Relaxed structures: In0.75Al0.25P/In0.4375Ga0.5625As on In0.4375Ga0.5625As(001)

Each layer is strained to the substrate's lattice, and an alloy is one quasirandom cell.

Bulk In0.75Al0.25P, strained in its (001) plane (4 Al, 12 In and 16 P atoms), relaxed in r2SCAN+rVV10:
32
Lattice="8.2604 0 0 0 8.2604 0 0 0 11.3989" pbc="T T T"
In 4.147 0.02 0.684
In 8.243 0.022 0.675
Al 4.148 4.113 0.692
In 8.244 4.11 0.679
P 2.177 4.118 2.046
P 2.073 0.007 2.134
P 6.084 4.13 2.074
P 6.187 -0.001 2.163
In 2.125 2.084 3.584
In 6.137 2.085 3.591
In 2.127 6.173 3.591
In 6.141 6.174 3.596
P 0.001 2.074 4.962
P 8.255 6.186 4.991
P 4.13 2.065 5.168
P 4.146 6.194 5.195
In 8.238 0.017 6.443
Al 4.146 4.112 6.443
In 8.238 4.114 6.439
Al 4.145 0.017 6.451
P 2.166 4.129 7.745
P 2.174 0.001 7.775
P 6.089 4.028 7.834
P 6.078 0.102 7.864
In 2.117 2.082 9.238
Al 6.142 2.084 9.234
In 2.122 6.178 9.233
In 6.142 6.179 9.23
P 8.158 2.068 10.539
P 0.001 6.196 10.627
P 4.234 2.169 10.686
P 4.133 6.093 10.776

A superlattice of the two layers (5 Al, 24 As, 14 Ga, 29 In and 24 P atoms), relaxed in r2SCAN:
96
Lattice="8.2604 0 0 0 8.2604 0 0 0 34.6246" pbc="T T T"
Al 4.142 4.151 0.703
In 8.253 4.154 0.678
In 4.138 8.235 0.677
In 8.25 8.233 0.683
P 2.177 4.145 2.055
P 6.087 4.156 2.068
P 2.077 8.244 2.143
P 6.182 8.239 2.155
In 2.126 2.083 3.567
In 6.136 2.084 3.563
In 2.128 6.176 3.624
In 6.14 6.178 3.616
P 8.259 2.076 4.942
P 8.252 6.186 5.006
P 4.133 2.065 5.152
P 4.15 6.194 5.213
Al 4.146 0.023 6.45
In 8.237 0.026 6.438
Al 4.147 4.107 6.441
In 8.236 4.106 6.437
P 2.165 4.126 7.738
P 2.173 0.002 7.768
P 6.088 4.025 7.83
P 6.078 0.103 7.858
In 2.117 2.081 9.229
Al 6.142 2.082 9.224
In 2.121 6.177 9.226
In 6.143 6.178 9.224
P 8.158 2.067 10.523
P 0.001 6.195 10.624
P 4.235 2.168 10.668
P 4.133 6.093 10.771
In 4.147 0.028 12.071
In 8.241 0.029 12.063
Al 4.149 4.104 12.075
In 8.242 4.102 12.067
P 2.179 4.1 13.425
P 2.072 0.022 13.517
P 6.08 4.112 13.459
P 6.187 0.014 13.552
In 2.126 6.17 14.938
In 2.123 2.084 14.993
In 6.137 2.086 15.007
In 6.143 6.171 14.952
P 0 6.17 16.328
P 0.003 2.084 16.384
P 4.141 6.195 16.531
P 4.125 2.06 16.586
Ga 4.139 4.148 17.826
In 8.243 4.149 17.841
In 8.243 8.237 17.797
Ga 4.138 8.236 17.852
As 6.11 -0.001 19.336
As 6.082 4.13 19.32
As 2.17 4.214 19.259
As 2.143 8.175 19.275
In 2.108 2.076 20.749
Ga 6.138 2.078 20.709
Ga 2.116 6.182 20.698
Ga 6.147 6.182 20.694
As 8.257 6.113 22.003
As 8.139 2.161 22.123
As 4.136 6.197 22.132
As 4.244 2.061 22.253
Ga 4.162 4.167 23.548
Ga 8.214 4.177 23.528
Ga 4.173 8.222 23.553
In 8.223 8.229 23.551
As 2.067 4.134 24.85
As 2.177 0.004 24.939
As 6.178 4.241 24.973
As 6.086 8.161 25.06
In 2.137 2.092 26.487
In 6.141 2.091 26.493
In 2.126 6.176 26.483
Ga 6.141 6.182 26.486
As 8.157 6.207 27.847
As 0.01 2.053 27.968
As 4.242 6.175 28.055
As 4.14 2.078 28.178
Ga 4.176 4.165 29.503
In 8.224 4.17 29.454
Ga 4.174 8.219 29.486
In 8.224 8.218 29.498
As 2.153 4.247 30.872
As 2.177 8.146 30.905
As 6.116 4.129 31.002
As 6.088 8.257 31.032
In 2.115 2.082 32.334
Ga 6.138 2.08 32.394
Ga 2.123 6.179 32.363
Ga 6.146 6.177 32.385
As 8.176 2.061 33.75
As 0.01 6.195 33.667
As 4.128 6.091 33.81
As 4.208 2.167 33.893
